Relaxed crystal structures

YCo2B2C (I4/mmm), relaxed in r2SCAN:
{"group": "I4/mmm", "cell": {"a": 3.493, "c": 10.553}, "sites": [["Y", "2a", 0, 0, 0], ["Co", "4d", 0, 0.5, 0.25], ["B", "4e", 0, 0, 0.3579], ["C", "2b", 0, 0, 0.5]]}

YRh2B2C (I4/mmm), relaxed in r2SCAN:
{"group": "I4/mmm", "cell": {"a": 3.767, "c": 10.353}, "sites": [["Y", "2a", 0, 0, 0], ["Rh", "4d", 0, 0.5, 0.25], ["B", "4e", 0, 0, 0.3556], ["C", "2b", 0, 0, 0.5]]}

YCo2B2C (I4/mmm), relaxed in PBEsol:
{"group": "I4/mmm", "cell": {"a": 3.49, "c": 10.265}, "sites": [["Y", "2a", 0, 0, 0], ["Co", "4d", 0, 0.5, 0.25], ["B", "4e", 0, 0, 0.3533], ["C", "2b", 0, 0, 0.5]]}

YIr2B2C (I4/mmm), relaxed in r2SCAN:
{"group": "I4/mmm", "cell": {"a": 3.781, "c": 10.493}, "sites": [["Y", "2a", 0, 0, 0], ["Ir", "4d", 0, 0.5, 0.25], ["B", "4e", 0, 0, 0.3569], ["C", "2b", 0, 0, 0.5]]}
